Relaxed point defects in SrC2O2N2 (R3c)

Each is one defect in a periodic cell, named by the atoms that it adds and removes. Nearby atoms may have rearranged, and its site needn't be the most stable one. Unless it was free, the lattice is the bulk crystal's, which may come from another functional.

O in place of one Sr atom (C24N24O25Sr11, charge -2), relaxed in r2SCAN:
84
Lattice="5.9557 -3.4385 8.3764 -5.9557 -3.4385 8.3764 0 -6.877 -8.3764" pbc="T T T"
C 0.363 -8.134 -3.591
N 1.428 -7.31 -3.565
N -0.912 -7.698 -3.489
C 1.169 -5.979 -3.516
C -1.089 -6.365 -3.352
N -0.065 -5.471 -3.356
O -3.403 -9.427 -1.786
O -0.337 -2.577 -1.294
O 0.539 -9.466 -0.46
C 0.151 -8.243 -0.377
N -1.15 -7.954 -0.435
C -1.5 -6.669 -0.285
O -2.756 -6.36 -0.18
C 0.706 -5.947 -0.172
N -0.607 -5.666 -0.238
N 1.099 -7.281 -0.135
O 1.575 -5.025 -0.102
O 2.333 -7.686 0.143
C -4.686 -10.164 1.826
O -3.415 -9.907 1.828
Sr 2.064 -9.803 1.813
C -0.493 -1.31 1.808
N 0.847 -1.126 1.772
N 4.567 -10.629 1.861
N -5.515 -9.108 1.93
O -0.903 -2.542 1.855
C 5.073 -9.374 2.016
Sr 1.762 -3.598 2.056
Sr -3.922 -7.081 2.156
O 4.253 -8.441 2.298
O -0.508 -9.392 2.403
C -0.342 -8.129 2.631
N -1.398 -7.295 2.565
O -2.148 -5.159 2.565
C -1.145 -5.968 2.673
N 0.915 -7.708 2.903
N 0.085 -5.469 2.877
C 1.095 -6.372 3.014
O 2.261 -5.892 3.234
O 1.798 -11.709 3.767
O -4.997 -5.86 4.104
Sr -2.041 -10.55 4.162
Sr -2.002 -3.133 4.186
Sr 4.291 -6.887 4.278
O 0.548 -2.529 4.639
O -3.782 -8.616 4.729
O 3.683 -9.322 5.132
O -0.583 -9.267 5.611
C -0.253 -8.046 5.795
N -1.196 -7.077 5.802
C -0.743 -5.812 5.913
N 1.069 -7.8 5.977
C 1.432 -6.518 6.044
N 0.562 -5.488 5.976
O -1.638 -4.874 5.975
Sr 1.704 -10.315 6.247
O 2.692 -6.221 6.193
O -1.873 -12.142 6.314
Sr 2.232 -3.555 6.259
Sr -3.759 -6.736 6.451
C -0.911 -12.907 6.641
N 0.352 -12.433 6.626
C -4.607 -3.013 6.725
N -4.798 -4.332 6.926
N 4.763 -3.899 6.927
C 5.814 -4.741 6.998
Sr -1.875 -3.566 8.314
Sr 3.699 -7.084 8.457
O -2.577 -6.04 8.726
C -1.344 -6.475 8.877
C 0.889 -5.959 8.948
N -0.382 -5.518 8.881
O 1.875 -5.115 8.891
O 0.455 -9.412 9.027
C 0.165 -8.171 9.021
N -1.137 -7.785 8.986
N 1.195 -7.268 9.034
N -0.362 -5.56 11.984
C -1.199 -6.616 12.08
O -2.468 -6.363 12.065
C 0.953 -5.813 12.113
N -0.783 -7.888 12.238
N 1.446 -7.071 12.249
C 0.554 -8.073 12.311

O in place of one Sr atom (C24N24O25Sr11, charge -1, atomic moments summing to 0.8 μB), loosely relaxed in r2SCAN:
84
Lattice="5.9557 -3.4385 8.3764 -5.9557 -3.4385 8.3764 0 -6.877 -8.3764" pbc="T T T"
C 0.301 -8.163 -3.542
N -0.983 -7.746 -3.468
N 1.354 -7.323 -3.49
C 1.074 -5.992 -3.473
C -1.186 -6.415 -3.379
N -0.177 -5.505 -3.374
O -3.383 -9.365 -1.665
O -0.297 -2.54 -1.276
N -0.874 -8.008 -0.35
O 0.966 -9.328 -0.335
C 0.434 -8.186 -0.333
N 1.294 -7.053 -0.275
C -1.369 -6.748 -0.264
N -0.6 -5.632 -0.253
O 2.552 -7.208 -0.176
O -2.624 -6.573 -0.173
C 0.718 -5.741 -0.242
O 1.507 -4.779 -0.163
C -4.74 -10.134 1.842
O -3.476 -9.842 1.849
C -0.495 -1.334 1.848
N 0.836 -1.11 1.815
N 4.535 -10.684 1.873
N -5.602 -9.1 1.909
O -0.872 -2.579 1.911
C 4.995 -9.408 1.977
Sr 2.023 -10.047 2.07
Sr -3.975 -7.102 2.126
Sr 1.711 -3.547 2.113
O 4.129 -8.494 2.198
O -0.571 -9.455 2.356
C -0.392 -8.188 2.562
N -1.45 -7.356 2.592
O -2.191 -5.218 2.611
N 0.886 -7.761 2.705
C -1.187 -6.026 2.686
N 0.053 -5.526 2.838
C 1.068 -6.429 2.885
O 2.242 -5.955 3.065
O 3.421 -2.947 3.783
O 1.747 -11.78 3.852
O -5.082 -5.917 4.07
Sr -2.115 -10.551 4.201
Sr 4.234 -6.948 4.192
Sr -2.056 -3.153 4.221
O 0.507 -2.555 4.699
O -3.882 -8.621 4.805
O 3.572 -9.389 5.05
O -0.598 -9.218 5.523
C -0.262 -8 5.707
N -1.196 -7.025 5.767
N 1.068 -7.764 5.855
C -0.734 -5.771 5.931
C 1.438 -6.491 5.989
N 0.572 -5.455 5.99
O 2.704 -6.208 6.133
O -1.627 -4.832 6.052
Sr 2.319 -3.591 6.178
O -1.872 -12.113 6.375
Sr 1.627 -10.255 6.377
Sr -3.723 -6.611 6.384
C -0.898 -12.875 6.698
N 0.359 -12.393 6.698
C -4.586 -2.959 6.811
C 5.846 -4.705 7.034
N -4.77 -4.283 6.989
N 4.788 -3.873 6.96
Sr 3.749 -6.99 8.422
Sr -1.851 -3.567 8.418
O 0.537 -9.454 8.791
O -2.519 -6.064 8.817
C 0.227 -8.211 8.894
N -1.072 -7.831 8.927
N 1.255 -7.315 8.948
C -1.291 -6.514 8.906
N -0.324 -5.556 8.936
O 1.932 -5.161 8.935
C 0.943 -6.004 8.951
C -1.264 -6.648 12.141
N -0.423 -5.597 12.064
N -0.86 -7.927 12.25
C 0.888 -5.871 12.185
C 0.475 -8.125 12.317
N 1.376 -7.13 12.289

O in place of one C atom (C23N24O25Sr12, charge +2), loosely relaxed in r2SCAN:
84
Lattice="5.9557 -3.4385 8.3764 -5.9557 -3.4385 8.3764 0 -6.877 -8.3764" pbc="T T T"
C 0.217 -8.235 -3.521
N -1.063 -7.781 -3.494
N 1.289 -7.426 -3.474
C -1.234 -6.446 -3.496
C 1.043 -6.091 -3.473
N -0.2 -5.57 -3.443
O -3.507 -9.44 -1.659
O -0.464 -2.601 -1.653
O 3.938 -8.654 -1.634
C 0.44 -8.121 -0.17
N -0.899 -7.91 -0.215
C -1.306 -6.624 -0.215
O -2.572 -6.356 -0.184
C 0.867 -5.865 -0.179
N -0.454 -5.574 -0.208
O 1.728 -4.904 -0.158
O 0.833 -9.354 -0.123
N 1.351 -7.132 -0.13
N 4.614 -10.541 1.788
C -4.653 -10.006 1.788
O -3.385 -9.726 1.828
C 5.081 -9.272 1.813
N -5.52 -8.967 1.799
O -0.807 -2.448 1.816
C -0.424 -1.208 1.78
N 0.909 -0.975 1.763
O 4.197 -8.32 1.881
Sr -3.847 -7.05 2.034
Sr 1.761 -3.343 2.015
Sr 2.117 -10.134 2.062
O -1.999 -5.149 2.632
C -1.04 -5.96 2.736
N 0.202 -5.388 2.72
N -1.262 -7.285 2.818
O 1.215 -6.369 2.846
O 2.485 -5.858 2.764
O -0.352 -9.386 2.872
C -0.233 -8.136 2.898
N 1.092 -7.733 3.013
O 1.695 -11.805 3.863
O -5.099 -5.947 3.896
O 3.368 -2.985 3.88
Sr -2.152 -3.126 4.243
Sr -2.184 -10.626 4.265
Sr 4.351 -6.964 4.317
O 3.53 -9.395 4.797
O -3.897 -8.738 4.844
O 0.382 -2.635 4.754
C -0.442 -8.162 5.934
N 0.896 -7.949 5.894
N -1.346 -7.164 5.919
C 1.305 -6.655 5.92
C -0.858 -5.895 5.906
N 0.455 -5.605 5.869
O -0.836 -9.389 6.019
O 2.562 -6.393 6.013
O -1.728 -4.943 5.962
Sr 1.751 -10.379 6.298
Sr -3.894 -6.675 6.291
Sr 2.121 -3.627 6.302
C -1.016 -12.912 6.827
C 5.7 -4.763 6.816
N -4.92 -4.351 6.843
N 4.651 -3.92 6.844
C -4.717 -3.02 6.818
N 0.238 -12.423 6.855
Sr -2.006 -10.112 8.303
Sr 3.809 -7.01 8.339
Sr -1.801 -3.505 8.289
O 0.453 -9.441 8.847
O -2.465 -5.965 8.821
O 2 -5.178 8.834
C 0.241 -8.168 8.914
N -1.052 -7.755 8.938
N 1.287 -7.318 8.918
C -1.256 -6.421 8.907
C 0.996 -5.992 8.905
N -0.258 -5.507 8.927
N -0.9 -7.964 12.147
C 0.439 -8.158 12.18
N 1.333 -7.156 12.161
C -1.317 -6.683 12.175
C 0.834 -5.899 12.172
N -0.48 -5.623 12.16

O in place of one C atom (C23N24O25Sr12, charge -2), relaxed in r2SCAN:
84
Lattice="5.9557 -3.4385 8.3764 -5.9557 -3.4385 8.3764 0 -6.877 -8.3764" pbc="T T T"
N -0.391 -5.382 -3.769
C -1.375 -6.31 -3.698
C 0.871 -5.864 -3.709
N -1.165 -7.627 -3.49
N 1.173 -7.173 -3.53
C 0.132 -8.025 -3.42
O 4.003 -8.606 -1.734
O -3.43 -9.316 -1.573
O -0.32 -2.488 -1.149
O 1.735 -4.981 -0.586
C 0.888 -5.948 -0.479
N 1.38 -7.202 -0.42
N -0.428 -5.66 -0.408
C 0.484 -8.186 -0.288
N -0.852 -7.987 -0.278
C -1.272 -6.712 -0.324
O -2.539 -6.443 -0.277
O 0.898 -9.416 -0.174
Sr -2.106 -3.722 0.127
N -5.49 -9.201 1.632
O 4.233 -8.548 1.643
C 5.106 -9.496 1.689
N 4.637 -10.756 1.827
C -4.639 -10.242 1.761
O -3.376 -9.948 1.834
Sr 1.863 -3.878 1.914
C -0.399 -1.422 1.888
N 0.934 -1.213 1.854
O 3.148 -5.738 1.979
O -0.805 -2.647 2.017
Sr 2.06 -10.016 2.128
Sr -3.882 -7.132 2.114
O -0.604 -9.484 2.426
O -2.084 -5.198 2.482
C -0.388 -8.229 2.739
N -1.436 -7.362 2.781
C -1.114 -6.031 2.771
N 0.869 -7.881 2.959
N 0.096 -5.538 2.986
O 0.937 -6.58 3.582
Sr 3.708 -6.813 3.847
O 1.51 -11.607 3.972
O -4.901 -5.79 4.006
O 3.316 -3.133 3.986
Sr -2.231 -10.49 4.163
Sr -2.027 -3.197 4.193
O 3.361 -9.339 4.52
O -4.077 -8.501 4.518
O 0.345 -2.408 5.094
O -0.805 -9.28 5.843
N -1.315 -7.054 5.826
C -0.411 -8.05 5.908
C -0.84 -5.805 5.986
O -1.722 -4.847 6.029
N 0.911 -7.838 6.085
C 1.314 -6.559 6.138
N 0.459 -5.51 6.141
Sr 1.744 -10.285 6.249
Sr -3.86 -6.551 6.232
O 2.582 -6.286 6.219
Sr 2.212 -3.605 6.319
C -0.945 -12.832 6.833
N 0.305 -12.331 6.817
C -4.631 -2.906 6.893
N -4.817 -4.23 7.038
N 4.741 -3.831 7.021
C 5.806 -4.66 7.108
Sr -2.053 -10.045 8.398
Sr -1.674 -3.523 8.433
N -0.914 -7.777 8.684
O 0.556 -9.482 8.764
O -2.372 -6.033 8.767
C 0.342 -8.207 8.87
C -1.158 -6.476 8.873
N 1.37 -7.376 9.123
C 1.077 -6.052 9.139
N -0.18 -5.566 9.115
O 2.082 -5.243 9.152
N -0.6 -5.606 12.232
C 0.519 -8.054 12.342
N 1.333 -6.975 12.306
C -1.351 -6.729 12.309
C 0.737 -5.766 12.287
N -0.826 -7.968 12.375

O in place of one C atom (C23N24O25Sr12, charge +1, atomic moments summing to 0.8 μB), loosely relaxed in r2SCAN:
84
Lattice="5.9557 -3.4385 8.3764 -5.9557 -3.4385 8.3764 0 -6.877 -8.3764" pbc="T T T"
C -1.242 -6.444 -3.551
C 0.229 -8.211 -3.546
N -1.055 -7.776 -3.537
N 1.292 -7.386 -3.497
C 1.025 -6.056 -3.515
N -0.223 -5.552 -3.507
O -3.504 -9.441 -1.621
O 3.943 -8.65 -1.61
O -0.465 -2.599 -1.624
N -0.886 -7.931 -0.271
C -1.305 -6.65 -0.263
N -0.465 -5.591 -0.252
O 0.861 -9.361 -0.174
C 0.45 -8.13 -0.219
N 1.349 -7.129 -0.172
O -2.576 -6.395 -0.232
C 0.853 -5.868 -0.209
O 1.709 -4.897 -0.176
N 4.624 -10.546 1.765
C -4.641 -10.037 1.785
O -3.371 -9.768 1.839
C 5.102 -9.281 1.789
N -5.496 -8.99 1.778
O -0.82 -2.457 1.821
C -0.423 -1.222 1.775
N 0.912 -1.004 1.77
O 4.229 -8.321 1.853
Sr -3.846 -7.053 2.046
Sr 1.764 -3.4 2.042
Sr 2.12 -10.127 2.058
O -2.011 -5.134 2.568
O -0.432 -9.402 2.688
C -1.041 -5.947 2.721
O 2.481 -5.908 2.716
C -0.271 -8.145 2.78
N 1.05 -7.792 2.848
N -1.286 -7.274 2.771
N 0.177 -5.376 2.785
O 1.204 -6.398 3.025
O 1.706 -11.774 3.898
O -5.079 -5.92 3.918
O 3.382 -2.964 3.9
Sr -2.183 -10.574 4.224
Sr -2.111 -3.149 4.227
Sr 4.318 -6.934 4.299
O 3.514 -9.406 4.735
O 0.417 -2.61 4.742
O -3.92 -8.693 4.804
N 0.89 -7.941 5.945
N -1.349 -7.145 5.925
C -0.854 -5.885 5.941
N 0.461 -5.604 5.938
O -0.852 -9.373 6.01
C -0.446 -8.143 5.952
C 1.304 -6.66 5.967
O 2.571 -6.397 6.041
O -1.716 -4.918 5.988
Sr 1.745 -10.383 6.273
Sr -3.882 -6.658 6.305
Sr 2.136 -3.633 6.293
C -1.013 -12.908 6.849
C 5.7 -4.761 6.844
C -4.713 -3.02 6.847
N 0.242 -12.422 6.874
N -4.92 -4.35 6.873
N 4.652 -3.916 6.869
Sr -2.034 -10.098 8.316
Sr -1.771 -3.509 8.317
Sr 3.796 -7.043 8.359
O -2.466 -5.97 8.848
O 0.437 -9.454 8.884
C -1.259 -6.433 8.941
O 2.002 -5.199 8.895
C 0.232 -8.179 8.96
N -1.059 -7.763 8.974
N 1.284 -7.339 8.986
C 0.998 -6.015 8.963
N -0.255 -5.523 8.97
C 0.457 -8.131 12.217
N -0.881 -7.938 12.188
N 1.351 -7.127 12.205
C -1.302 -6.66 12.207
C 0.85 -5.873 12.21
N -0.466 -5.598 12.194

O in place of one C atom (C23N24O25Sr12, charge -1, atomic moments summing to 0.8 μB), loosely relaxed in r2SCAN:
84
Lattice="5.9557 -3.4385 8.3764 -5.9557 -3.4385 8.3764 0 -6.877 -8.3764" pbc="T T T"
C -1.35 -6.325 -3.658
C 0.904 -5.89 -3.669
N -0.357 -5.405 -3.719
N -1.145 -7.641 -3.474
N 1.196 -7.201 -3.495
C 0.149 -8.051 -3.41
O 4.002 -8.612 -1.702
O -3.434 -9.347 -1.59
O -0.343 -2.512 -1.204
O 1.738 -4.952 -0.479
C 0.888 -5.924 -0.395
N -0.429 -5.64 -0.361
C 0.486 -8.171 -0.26
N -0.85 -7.975 -0.288
N 1.384 -7.177 -0.323
C -1.27 -6.698 -0.305
O -2.539 -6.433 -0.261
O 0.902 -9.401 -0.174
Sr -2.118 -3.706 0.11
C 5.09 -9.451 1.714
N -5.507 -9.156 1.654
O 4.219 -8.496 1.686
N 4.616 -10.712 1.832
C -4.655 -10.198 1.768
O -3.392 -9.91 1.829
Sr 1.768 -3.713 1.949
C -0.421 -1.376 1.89
N 0.912 -1.168 1.858
O -0.815 -2.608 2.01
Sr 2.054 -10.07 2.113
Sr -3.865 -7.123 2.126
O 3.117 -5.71 2.065
O -0.581 -9.487 2.466
O -2.061 -5.188 2.58
C -0.351 -8.222 2.701
N -1.39 -7.351 2.718
C -1.073 -6.026 2.761
N 0.919 -7.895 2.883
N 0.137 -5.514 2.938
O 1.146 -6.535 3.285
O 3.315 -2.991 3.934
O 1.613 -11.704 3.958
Sr 3.925 -6.854 3.985
O -5.074 -5.86 3.989
Sr -2.227 -10.498 4.169
Sr -2.071 -3.163 4.248
O 3.392 -9.333 4.568
O -4.046 -8.526 4.552
O 0.353 -2.438 5.074
N -1.324 -7.075 5.846
O -0.821 -9.304 5.891
C -0.419 -8.072 5.905
N 0.912 -7.864 6.016
C -0.836 -5.823 5.964
O -1.712 -4.864 6.034
C 1.321 -6.585 6.051
O 2.594 -6.321 6.13
N 0.473 -5.534 6.055
Sr 1.759 -10.31 6.249
Sr -3.871 -6.576 6.232
Sr 2.204 -3.616 6.322
C -0.947 -12.847 6.845
N 0.303 -12.349 6.826
C -4.636 -2.931 6.888
N -4.829 -4.254 7.026
N 4.733 -3.846 7.014
C 5.793 -4.68 7.083
Sr -2.036 -10.088 8.313
Sr -1.696 -3.511 8.409
O 0.512 -9.498 8.816
N -0.981 -7.805 8.828
O -2.416 -6.033 8.825
C 0.298 -8.224 8.916
C -1.207 -6.483 8.918
O 2.05 -5.248 9.039
N 1.336 -7.384 9.067
C 1.046 -6.058 9.061
N -0.211 -5.573 9.053
N -0.545 -5.577 12.217
C 0.436 -8.084 12.321
N -0.904 -7.919 12.344
N 1.311 -7.059 12.292
C -1.36 -6.655 12.276
C 0.779 -5.818 12.273

N in place of one O atom (C24N25O23Sr12, charge -1), relaxed in r2SCAN:
84
Lattice="5.9557 -3.4385 8.3764 -5.9557 -3.4385 8.3764 0 -6.877 -8.3764" pbc="T T T"
C -1.263 -6.422 -3.551
C 0.995 -5.996 -3.56
C 0.231 -8.163 -3.507
N -1.06 -7.75 -3.494
N 1.281 -7.318 -3.512
N -0.26 -5.51 -3.549
O -0.46 -2.581 -1.648
O -3.534 -9.399 -1.471
O 3.911 -8.651 -1.527
C 0.466 -8.123 -0.288
N -0.871 -7.934 -0.298
N 1.356 -7.115 -0.312
C -1.3 -6.658 -0.297
C 0.849 -5.863 -0.317
N -0.47 -5.594 -0.328
O 1.701 -4.887 -0.276
O 0.885 -9.348 -0.219
O -2.571 -6.411 -0.231
N 4.645 -10.511 1.79
C -4.617 -10.059 1.801
C 5.145 -9.279 1.805
N -5.45 -8.985 1.786
C -0.43 -1.279 1.798
N 0.949 -1.004 1.783
O -3.33 -9.773 1.873
O 4.284 -8.284 1.874
N -0.838 -2.508 1.864
Sr 2.155 -10.092 2.105
Sr -3.777 -7.099 2.094
Sr 1.642 -3.466 2.077
O -0.388 -9.521 2.632
O 2.461 -5.989 2.604
C -0.199 -8.245 2.71
N 1.085 -7.807 2.712
C 1.266 -6.471 2.699
O -2.016 -5.298 2.722
N -1.263 -7.423 2.759
C -1 -6.092 2.756
N 0.247 -5.581 2.755
O -5.087 -5.896 3.914
O 3.372 -2.947 3.94
O 1.699 -11.751 3.969
Sr -2.185 -10.498 4.147
Sr -2.014 -3.175 4.069
Sr 4.234 -6.923 4.164
O -3.959 -8.619 4.738
O 3.484 -9.401 4.752
O 0.44 -2.559 4.842
N 0.863 -7.927 5.938
C 1.284 -6.648 5.947
N 0.444 -5.589 5.943
O -0.887 -9.35 6.02
C -0.474 -8.121 5.958
N -1.371 -7.118 5.952
O 2.553 -6.389 5.994
C -0.873 -5.86 5.963
O -1.728 -4.888 6.027
Sr 1.719 -10.367 6.304
Sr -3.89 -6.608 6.28
Sr 2.141 -3.658 6.315
C -1.039 -12.9 6.909
N 0.21 -12.403 6.943
C 5.694 -4.747 6.86
N -4.931 -4.325 6.915
N 4.641 -3.912 6.897
C -4.735 -2.992 6.934
Sr -2.06 -10.081 8.409
Sr 3.852 -7.009 8.414
Sr -1.746 -3.495 8.393
O 1.978 -5.16 8.843
O 0.491 -9.447 8.873
O -2.469 -6.011 8.89
C 0.998 -5.996 8.945
C 0.269 -8.175 8.955
N -1.029 -7.782 8.981
N 1.307 -7.316 8.975
C -1.258 -6.455 8.964
N -0.266 -5.531 8.98
C 0.454 -8.106 12.237
N -0.885 -7.914 12.223
N 1.35 -7.102 12.236
C -1.313 -6.638 12.253
C 0.845 -5.848 12.267
N -0.474 -5.576 12.257

N in place of one Sr atom (C24N25O24Sr11, charge -1), loosely relaxed in r2SCAN:
84
Lattice="5.9557 -3.4385 8.3764 -5.9557 -3.4385 8.3764 0 -6.877 -8.3764" pbc="T T T"
N 1.368 -7.312 -3.672
C 0.304 -8.136 -3.643
C 1.107 -5.985 -3.638
N -0.972 -7.704 -3.532
C -1.142 -6.367 -3.453
N -0.122 -5.469 -3.478
O -3.388 -9.455 -1.75
O -0.375 -2.573 -1.406
O 0.917 -9.371 -0.369
C 0.48 -8.134 -0.377
N -0.871 -7.995 -0.38
N 1.351 -7.12 -0.349
C -1.343 -6.744 -0.28
C 0.804 -5.889 -0.281
O -2.626 -6.535 -0.202
N -0.538 -5.669 -0.238
O 1.568 -4.851 -0.223
C -4.749 -10.23 1.713
O -3.482 -9.95 1.699
N 0.8 -1.198 1.693
N 4.511 -10.728 1.806
N -5.595 -9.182 1.799
O -0.935 -2.633 1.844
C -0.535 -1.396 1.76
C 4.999 -9.46 1.895
Sr 2.017 -9.942 1.961
O 4.156 -8.523 2.122
Sr -3.946 -7.243 2.103
Sr 1.653 -3.681 2.085
O -0.557 -9.47 2.388
C -0.408 -8.203 2.626
N -1.486 -7.398 2.616
O -2.279 -5.277 2.6
C -1.263 -6.063 2.724
N 0.844 -7.759 2.867
N -0.052 -5.537 2.964
C 0.971 -6.426 3.079
O 2.107 -5.927 3.371
O 3.435 -2.889 3.736
O 1.769 -11.732 3.822
O -5.08 -5.882 3.961
Sr 4.239 -6.914 4.089
Sr -2.082 -10.541 4.231
Sr -2.019 -3.199 4.188
O -3.841 -8.618 4.588
O 0.489 -2.537 4.622
O 3.627 -9.314 4.988
O -0.559 -9.29 5.66
C -0.234 -8.069 5.841
N -1.191 -7.11 5.939
N 1.093 -7.808 5.96
C -0.743 -5.836 6.01
C 1.448 -6.523 6.067
N 0.559 -5.501 6.06
O -1.645 -4.904 6.066
Sr 2.277 -3.543 6.111
Sr 1.759 -10.366 6.227
O 2.701 -6.214 6.2
Sr -3.855 -6.708 6.289
O -1.87 -12.096 6.405
C -0.905 -12.883 6.685
N 0.366 -12.426 6.674
C -4.604 -3.025 6.74
C 5.79 -4.738 6.94
N -4.817 -4.347 6.87
N 4.752 -3.881 6.917
Sr -1.755 -3.456 8.328
Sr 3.791 -7.15 8.36
O 0.433 -9.563 8.8
O -2.565 -6.071 8.772
C 0.27 -8.347 8.934
N 1.219 -7.43 8.943
C -1.376 -6.429 8.912
N -0.357 -5.602 8.922
C 0.912 -6.101 8.997
O 1.885 -5.302 9.06
N -1.133 -7.871 9.21
N -1.946 -8.533 9.845
N -0.402 -5.549 12.033
C -1.253 -6.593 12.118
C 0.912 -5.824 12.144
N -0.847 -7.872 12.235
N 1.394 -7.088 12.209
C 0.491 -8.085 12.254

N in place of one Sr atom (C24N25O24Sr11, charge -2, atomic moments summing to 0.6 μB), loosely relaxed in r2SCAN:
84
Lattice="5.9557 -3.4385 8.3764 -5.9557 -3.4385 8.3764 0 -6.877 -8.3764" pbc="T T T"
C -1.277 -6.326 -3.865
N -0.255 -5.434 -3.865
C 0.977 -5.949 -3.667
N -1.12 -7.647 -3.632
C 0.161 -8.087 -3.48
N 1.229 -7.26 -3.477
O -3.328 -9.352 -1.822
C -0.069 -1.17 -1.204
O -0.249 -2.42 -0.991
N -0.906 -7.968 -0.42
C -1.373 -6.708 -0.415
O -2.651 -6.477 -0.409
N -0.558 -5.637 -0.398
O 0.874 -9.346 -0.276
C 0.443 -8.113 -0.337
N 1.319 -7.105 -0.281
C 0.781 -5.871 -0.332
O 1.55 -4.841 -0.29
C 5.059 -9.58 1.536
N -5.527 -9.297 1.539
O 4.203 -8.635 1.461
N 4.576 -10.843 1.668
C -4.691 -10.335 1.75
C -0.478 -1.5 1.838
O -3.429 -10.044 1.869
Sr 2.067 -10.001 1.942
N 0.859 -1.294 1.886
Sr 1.726 -3.777 2.04
O -0.891 -2.723 1.996
Sr -3.963 -7.354 2.324
O -0.572 -9.556 2.395
C -0.415 -8.292 2.614
N -1.488 -7.477 2.584
O -2.289 -5.361 2.595
C -1.266 -6.142 2.698
N 0.834 -7.845 2.858
N -0.054 -5.618 2.925
C 0.963 -6.511 3.054
Sr 4.363 -6.862 3.237
O 2.099 -6.018 3.343
O 1.701 -11.782 3.712
O 3.385 -3.001 3.866
O -5.045 -5.905 4.202
Sr -2.037 -3.261 4.212
Sr -2.154 -10.603 4.282
O 3.497 -9.306 4.256
O -3.948 -8.595 4.654
O 0.342 -2.477 4.997
O -0.525 -9.331 5.606
C -0.215 -8.11 5.831
Sr 1.892 -10.345 5.925
N -1.177 -7.153 5.884
N 1.103 -7.849 6.014
C -0.729 -5.88 5.972
N 0.568 -5.54 6.002
O -1.642 -4.951 6.042
C 1.469 -6.558 6.077
O 2.707 -6.247 6.234
Sr 2.294 -3.615 6.295
O -1.84 -12.058 6.385
Sr -3.8 -6.619 6.405
N 0.42 -12.324 6.609
C -0.849 -12.801 6.693
C -4.542 -2.907 6.745
N -4.724 -4.205 7.041
N 4.837 -3.775 7.037
Sr -1.765 -3.456 8.339
Sr 3.771 -7.119 8.381
O -2.521 -5.978 8.839
O 1.945 -5.167 8.816
C 0.955 -5.977 8.933
N -0.307 -5.507 8.852
C -1.317 -6.363 8.997
N 1.252 -7.286 9.113
C 0.257 -8.145 9.354
N -1.085 -7.687 9.391
O 0.44 -9.36 9.602
N -2.046 -8.441 9.874
N -0.469 -5.635 12.034
C 0.851 -5.883 12.136
C -1.299 -6.687 12.224
N 1.362 -7.121 12.308
C 0.48 -8.129 12.436
N -0.859 -7.944 12.428

N in place of one C atom (C23N25O24Sr12, charge +1), relaxed in r2SCAN:
84
Lattice="5.9557 -3.4385 8.3764 -5.9557 -3.4385 8.3764 0 -6.877 -8.3764" pbc="T T T"
C 0.234 -8.207 -3.565
N -1.051 -7.775 -3.541
N 1.295 -7.38 -3.518
C -1.241 -6.443 -3.547
C 1.026 -6.05 -3.522
N -0.223 -5.549 -3.504
O -3.499 -9.428 -1.607
O 3.947 -8.644 -1.62
O -0.457 -2.59 -1.618
N -0.882 -7.923 -0.276
C -1.3 -6.643 -0.257
O 0.867 -9.35 -0.192
C 0.456 -8.12 -0.249
N 1.357 -7.119 -0.226
O -2.569 -6.384 -0.205
C 0.859 -5.86 -0.225
N -0.459 -5.583 -0.243
O 1.717 -4.89 -0.155
N 4.607 -10.538 1.767
C -4.654 -10.042 1.786
O -3.383 -9.779 1.843
C 5.093 -9.276 1.788
N -5.504 -8.99 1.778
O -0.844 -2.453 1.826
C -0.444 -1.219 1.776
N 0.891 -1.006 1.767
O 4.225 -8.31 1.851
Sr 2.103 -10.105 2.079
Sr -3.842 -7.059 2.059
Sr 1.731 -3.401 2.075
O -0.411 -9.424 2.71
C -1.029 -6.009 2.736
O 2.4 -5.981 2.75
O -1.97 -5.167 2.663
C -0.273 -8.168 2.766
N 1.043 -7.73 2.801
N -1.307 -7.324 2.764
N 1.204 -6.438 2.779
N 0.259 -5.525 2.762
O 1.691 -11.77 3.913
O -5.082 -5.919 3.923
O 3.372 -2.975 3.908
Sr -2.184 -10.568 4.225
Sr -2.122 -3.139 4.248
Sr 4.323 -6.944 4.28
O 3.513 -9.407 4.749
O 0.425 -2.606 4.712
O -3.922 -8.682 4.8
N 0.891 -7.929 5.929
N -1.348 -7.129 5.945
N 0.465 -5.592 5.924
O -0.854 -9.358 6.012
C -0.446 -8.128 5.952
C 1.307 -6.65 5.951
O 2.576 -6.389 6.026
C -0.852 -5.871 5.955
O -1.712 -4.902 6.021
Sr 1.743 -10.366 6.295
Sr -3.878 -6.651 6.317
Sr 2.139 -3.623 6.291
C -1.009 -12.902 6.848
C 5.707 -4.752 6.849
N 0.245 -12.414 6.878
N -4.914 -4.34 6.881
N 4.657 -3.91 6.869
C -4.708 -3.009 6.856
Sr -2.014 -10.095 8.297
Sr 3.799 -7.026 8.349
Sr -1.767 -3.508 8.332
O 0.454 -9.452 8.869
O -2.465 -5.98 8.893
O 2.001 -5.189 8.898
C 0.243 -8.177 8.956
N -1.05 -7.769 8.984
N 1.291 -7.333 8.982
C -1.255 -6.438 8.966
C 1.001 -6.009 8.967
N -0.255 -5.524 8.984
C 0.452 -8.13 12.223
N -0.886 -7.942 12.196
N 1.342 -7.124 12.211
C -1.311 -6.666 12.215
C 0.838 -5.87 12.221
N -0.479 -5.601 12.203
